Relaxed structures: Si0.84375Ge0.0625Sn0.09375/Si0.1875Ge0.8125 on Si0.75Ge0.25(110)

Each layer is strained to the substrate's lattice, and an alloy is one quasirandom cell.

Bulk Si0.84375Ge0.0625Sn0.09375, strained in its (110) plane (2 Ge, 27 Si and 3 Sn atoms), relaxed in r2SCAN+rVV10:
32
Lattice="7.7584 0 0 0 10.972 0 0 0 7.8867" pbc="T T T"
Si 1.945 4.094 0.992
Si 5.817 4.073 1.006
Si 7.747 5.433 1.03
Si 3.895 5.453 1.007
Si 5.814 9.597 0.991
Si 3.895 10.954 1.007
Si 7.739 10.95 1.005
Si 1.939 9.696 1.106
Si 5.815 2.647 2.834
Si 1.944 2.653 2.84
Si 3.895 1.339 2.915
Si 7.742 1.341 2.915
Si 0 6.908 2.913
Si 3.88 6.908 2.916
Si 5.818 8.245 2.911
Si 1.94 8.267 2.934
Si 1.94 9.701 4.803
Si 0.002 0.051 4.909
Si 3.874 0.055 4.906
Sn 1.947 4.104 4.929
Sn 5.815 4.064 4.908
Si 3.904 5.676 4.913
Si 7.738 5.653 4.885
Ge 5.814 9.595 4.926
Si 0.004 1.313 6.943
Si 3.874 1.314 6.943
Si 3.988 6.807 6.947
Ge 7.651 6.805 6.949
Sn 1.962 8.293 6.913
Si 5.795 8.256 6.949
Si 5.819 2.648 7.02
Si 1.939 2.657 7.023

A superlattice of the two layers (56 Ge, 66 Si and 6 Sn atoms), relaxed in r2SCAN:
128
Lattice="7.7584 0 0 0 10.972 0 0 0 31.7906" pbc="T T T"
Si 1.939 4.135 1
Si 5.821 4.13 0.958
Si 3.878 5.484 1.025
Si 1.938 9.614 0.963
Si 5.82 9.611 0.999
Si 3.879 10.922 1.005
Si 7.757 10.941 0.967
Si 0.002 5.471 1.059
Si 5.815 2.633 2.749
Si 1.944 2.649 2.807
Si 3.884 1.327 2.893
Si 7.753 1.329 2.881
Si 0 6.935 2.926
Si 3.88 6.935 2.917
Si 1.938 8.289 2.887
Si 5.82 8.267 2.915
Sn 5.814 4.047 4.842
Si 1.941 9.725 4.756
Si 0.001 0.066 4.888
Si 3.875 0.072 4.894
Sn 1.949 4.107 4.896
Si 7.732 5.647 4.868
Si 3.911 5.673 4.889
Ge 5.813 9.614 4.918
Si 0.006 1.327 6.916
Si 3.873 1.327 6.922
Si 3.992 6.806 6.92
Ge 7.647 6.805 6.924
Sn 1.963 8.291 6.858
Si 5.795 8.261 6.927
Si 1.939 2.668 6.997
Si 5.819 2.658 6.98
Si 5.814 9.605 8.849
Si 1.944 4.101 8.854
Si 5.817 4.08 8.858
Si 7.747 5.438 8.891
Si 3.894 5.458 8.866
Si 1.94 9.693 8.946
Si 3.892 10.957 8.861
Si 7.741 10.954 8.855
Si 1.943 2.66 10.702
Si 5.815 2.65 10.688
Si 3.893 1.344 10.762
Si 7.744 1.346 10.763
Si 3.88 6.913 10.768
Si 7.757 6.913 10.766
Si 5.818 8.248 10.76
Si 1.94 8.269 10.782
Si 0.002 0.048 12.748
Si 3.873 0.052 12.742
Si 7.736 5.657 12.734
Si 1.94 9.703 12.653
Sn 1.947 4.116 12.792
Sn 5.815 4.069 12.767
Si 3.906 5.68 12.762
Ge 5.814 9.599 12.768
Si 0.008 1.328 14.76
Si 3.87 1.328 14.753
Si 3.987 6.815 14.792
Ge 7.652 6.816 14.79
Sn 1.963 8.297 14.769
Si 5.795 8.254 14.78
Si 1.939 2.649 14.871
Si 5.818 2.63 14.869
Si 7.744 5.442 16.742
Si 3.897 5.465 16.727
Ge 7.738 0.048 16.78
Ge 3.895 0.054 16.773
Ge 1.946 4.085 16.784
Ge 5.816 4.064 16.788
Ge 5.813 9.579 16.759
Ge 1.941 9.669 16.916
Ge 3.886 6.786 18.746
Ge 7.752 6.785 18.731
Ge 0.013 1.401 18.804
Ge 3.865 1.402 18.789
Si 1.943 2.777 18.794
Ge 5.815 2.789 18.848
Ge 1.938 8.205 18.824
Ge 5.82 8.215 18.762
Ge 0.001 0.028 20.828
Ge 3.876 0.01 20.786
Ge 1.94 4.077 20.787
Ge 0.004 5.493 20.797
Ge 3.876 5.505 20.835
Ge 1.938 9.561 20.838
Ge 5.82 9.566 20.787
Ge 5.82 4.094 20.875
Ge 3.905 1.376 22.802
Si 7.734 1.376 22.809
Ge 1.913 2.738 22.813
Si 5.845 2.736 22.827
Ge 0.007 6.818 22.836
Si 3.873 6.817 22.838
Ge 1.968 8.208 22.843
Ge 5.792 8.204 22.81
Ge 3.88 0.024 24.815
Ge 7.756 0.039 24.786
Ge 1.941 4.117 24.828
Ge 5.819 4.117 24.782
Si 0 5.478 24.809
Si 3.88 5.493 24.783
Ge 1.938 9.594 24.819
Ge 5.819 9.589 24.807
Ge 0.025 1.382 26.82
Ge 3.855 1.384 26.821
Si 1.943 2.767 26.803
Ge 5.816 2.772 26.81
Ge 3.884 6.812 26.791
Ge 7.753 6.812 26.789
Ge 1.936 8.233 26.82
Ge 5.822 8.236 26.815
Ge 3.879 0.031 28.841
Ge 1.942 4.068 28.795
Ge 0.001 5.482 28.824
Ge 1.938 9.58 28.84
Ge 5.819 9.579 28.838
Ge 7.757 0.045 28.867
Ge 5.818 4.071 28.852
Ge 3.879 5.499 28.856
Ge 1.912 2.758 30.839
Si 5.845 2.759 30.84
Ge 1.967 8.209 30.841
Ge 3.906 1.375 30.875
Si 7.733 1.374 30.865
Ge 0.004 6.808 30.862
Si 3.876 6.81 30.861
Ge 5.792 8.21 30.856
